Relaxed surfaces of AgNbO4 (P-1)

Miller indices refer to the conventional cell with roughly a = 5.0 Å, b = 6.0 Å, c = 5.0 Å, alpha = 93.0°, beta = 92.0°, gamma = 79.0°. A slab's termination, or an adsorbate's site, needn't be the most stable one. Unless it was free, the lattice is the bulk crystal's, which may come from another functional.

A (11-1) slab (6 Ag, 6 Nb and 24 O atoms), relaxed in r2SCAN:
36
Lattice="6.8403 0 0 -2.8968 6.5563 0 0 0 23.8485" pbc="T T F"
O 6.265 0.059 7.524
O -0.788 6.326 7.49
O 1.393 4.579 7.883
Ag -0.546 4.444 8.076
O 4.312 4.074 8.307
Nb 1.083 0.979 8.494
O -0.373 2.494 8.514
Nb 2.797 5.379 8.726
Ag 4.478 2.14 8.888
O 2.52 2.062 9.106
O 4.658 0.306 9.691
O -2.336 6.537 9.861
O 2.521 4.804 10.74
O -0.192 5.114 10.821
O 4.704 3.124 11.366
Ag 2.747 2.981 11.526
O 0.759 2.606 11.738
Nb 1.462 6.252 11.726
O 2.929 1.055 12.138
Nb -0.674 3.968 12.141
Ag 0.938 0.68 12.341
O 5.822 0.536 12.502
O 0.978 5.105 13.047
O -1.741 5.409 13.125
O 3.113 3.672 14.012
O -0.982 3.349 14.183
O 1.154 1.587 14.762
Ag 6.036 1.513 14.982
Nb -2.023 4.83 15.14
O 4.048 1.164 15.367
Nb 2.586 2.673 15.377
O 3.303 6.134 15.561
Ag 1.319 5.766 15.79
O -0.621 5.635 15.986
O 4.244 3.6 16.346
O 1.557 3.883 16.376

A (11-1) slab with H added as an adsorbate (6 Ag, 1 H, 6 Nb and 24 O atoms, net moment 1 μB), relaxed in r2SCAN with the first 12 atoms held:
37
Lattice="6.8403 0 0 -2.8968 6.5563 0 0 0 23.8485" pbc="T T F"
O 6.318 0.054 6.246
O -0.735 6.332 6.296
O 1.408 4.598 6.616
Ag -0.533 4.445 6.837
O 4.323 4.088 7.072
Nb 1.08 0.986 7.232
O -0.372 2.488 7.271
Nb 2.809 5.4 7.47
Ag 4.475 2.149 7.63
O 2.514 2.102 7.826
O 4.639 0.304 8.411
O -2.346 6.555 8.608
O 2.521 4.814 9.472
O -0.212 5.144 9.588
O 4.705 3.15 10.111
Ag 2.753 2.996 10.25
O 0.761 2.614 10.394
Nb 1.414 6.243 10.463
O 2.923 1.076 10.867
Nb -0.636 3.912 10.879
Ag 0.911 0.687 11.038
O 5.785 0.533 11.225
O 0.971 5.079 11.801
O -1.76 5.432 11.862
O -1.04 3.344 12.85
O 3.142 3.537 12.803
O 1.125 1.471 13.472
Ag 5.933 1.433 13.74
Nb -2.088 4.833 13.703
Nb 2.544 2.466 14.109
O 3.918 0.979 14.251
O 3.229 5.892 14.314
Ag 1.246 5.558 14.564
O -0.73 5.516 14.704
O 4.344 3.391 15.135
O 1.591 3.671 15.207
H 4.262 3.761 16.019

A (11-1) slab with H added as an adsorbate (6 Ag, 1 H, 6 Nb and 24 O atoms, net moment 1 μB), relaxed in r2SCAN with the first 12 atoms held:
37
Lattice="6.8403 0 0 -2.8968 6.5563 0 0 0 23.8485" pbc="T T F"
O 6.318 0.054 6.246
O -0.735 6.332 6.296
O 1.408 4.598 6.616
Ag -0.533 4.445 6.837
O 4.323 4.088 7.072
Nb 1.08 0.986 7.232
O -0.372 2.488 7.271
Nb 2.809 5.4 7.47
Ag 4.475 2.149 7.63
O 2.514 2.102 7.826
O 4.639 0.304 8.411
O -2.346 6.555 8.608
O 2.522 4.813 9.474
O -0.201 5.134 9.556
O 4.699 3.131 10.108
Ag 2.742 2.989 10.255
O 0.756 2.618 10.467
Nb 1.436 6.256 10.46
O 2.912 1.063 10.867
Nb -0.67 3.962 10.869
Ag 0.914 0.683 11.065
O 5.796 0.545 11.236
O 0.976 5.103 11.786
O -1.753 5.42 11.863
O 3.126 3.585 12.777
O -0.951 3.343 12.879
O 1.299 1.337 13.7
Ag 6.01 1.406 13.719
Nb -2.043 4.706 13.796
H 1.636 0.462 14.024
O 3.96 1.035 14.212
Nb 2.701 2.672 14.235
O 3.254 5.915 14.251
Ag 1.265 5.645 14.527
O -0.714 5.634 14.687
O 4.274 3.475 15.115
O 1.419 3.73 15.081

A (11-1) slab with H added as an adsorbate (6 Ag, 1 H, 6 Nb and 24 O atoms, net moment 1 μB), relaxed in r2SCAN with the first 12 atoms held:
37
Lattice="6.8403 0 0 -2.8968 6.5563 0 0 0 23.8485" pbc="T T F"
O 6.318 0.054 6.246
O -0.735 6.332 6.296
O 1.408 4.598 6.616
Ag -0.533 4.445 6.837
O 4.323 4.088 7.072
Nb 1.08 0.986 7.232
O -0.372 2.488 7.271
Nb 2.809 5.4 7.47
Ag 4.475 2.149 7.63
O 2.514 2.102 7.826
O 4.639 0.304 8.411
O -2.346 6.555 8.608
O 2.519 4.803 9.467
O -0.199 5.138 9.562
O 4.698 3.146 10.117
Ag 2.743 2.983 10.247
O 0.757 2.601 10.445
Nb 1.427 6.244 10.458
O 2.926 1.066 10.877
Nb -0.647 3.941 10.867
Ag 0.922 0.663 11.068
O 5.798 0.518 11.231
O 0.97 5.085 11.79
O -1.728 5.417 11.894
O 3.099 3.536 12.786
O -1.002 3.343 12.861
O 1.146 1.4 13.54
Ag 5.924 1.422 13.692
Nb 4.576 4.629 13.731
Nb 2.546 2.435 14.15
O 3.167 5.939 14.207
O 3.876 0.949 14.28
Ag 1.232 5.526 14.597
O -0.749 5.341 15.015
O 4.231 3.448 15.068
O 1.517 3.619 15.207
H -0.762 4.732 15.768

A (11-1) slab with H added as an adsorbate (6 Ag, 1 H, 6 Nb and 24 O atoms, net moment 1 μB), relaxed in r2SCAN with the first 12 atoms held:
37
Lattice="6.8403 0 0 -2.8968 6.5563 0 0 0 23.8485" pbc="T T F"
O 6.318 0.054 6.246
O -0.735 6.332 6.296
O 1.408 4.598 6.616
Ag -0.533 4.445 6.837
O 4.323 4.088 7.072
Nb 1.08 0.986 7.232
O -0.372 2.488 7.271
Nb 2.809 5.4 7.47
Ag 4.475 2.149 7.63
O 2.514 2.102 7.826
O 4.639 0.304 8.411
O -2.346 6.555 8.608
O 2.538 4.806 9.483
O -0.169 5.123 9.576
O 4.713 3.148 10.125
Ag 2.755 2.982 10.261
O 0.761 2.607 10.489
Nb 1.439 6.23 10.465
O 2.927 1.054 10.868
Nb -0.655 3.964 10.911
Ag 0.935 0.67 11.074
O 5.822 0.51 11.217
O 0.971 5.097 11.812
O -1.737 5.413 11.891
O 3.13 3.627 12.738
O -0.943 3.351 12.93
O 1.203 1.628 13.572
Ag 6.085 1.489 13.654
O 4.114 1.117 13.937
Nb -2.055 4.829 13.889
Nb 2.771 2.514 14.067
O 3.365 6.139 14.242
Ag 1.333 5.632 14.524
O -0.679 5.54 14.805
O 4.141 3.573 15.116
O 1.563 3.656 15.342
H 0.646 3.369 15.43

A (11-1) slab (6 Ag, 6 Nb and 24 O atoms), relaxed in r2SCAN with the first 12 atoms held:
36
Lattice="6.8403 0 0 -2.8968 6.5563 0 0 0 23.8485" pbc="T T F"
O 6.318 0.054 6.246
O -0.735 6.332 6.296
O 1.408 4.598 6.616
Ag -0.533 4.445 6.837
O 4.323 4.088 7.072
Nb 1.08 0.986 7.232
O -0.372 2.488 7.271
Nb 2.809 5.4 7.47
Ag 4.475 2.149 7.63
O 2.514 2.102 7.826
O 4.639 0.304 8.411
O -2.346 6.555 8.608
O 2.536 4.807 9.485
O -0.174 5.11 9.552
O 4.706 3.135 10.118
Ag 2.749 2.979 10.265
O 0.754 2.606 10.494
Nb 1.44 6.237 10.458
O 2.918 1.048 10.855
Nb -0.664 3.973 10.891
Ag 0.923 0.674 11.084
O 5.806 0.52 11.232
O 0.95 5.1 11.798
O -1.761 5.403 11.864
O 3.123 3.653 12.743
O -0.967 3.35 12.937
O 1.16 1.555 13.52
Ag 6.04 1.505 13.72
Nb -2.032 4.811 13.879
O 4.047 1.166 14.079
Nb 2.596 2.666 14.119
O 3.295 6.124 14.281
Ag 1.311 5.766 14.515
O -0.631 5.613 14.734
O 4.199 3.599 15.103
O 1.514 3.877 15.056
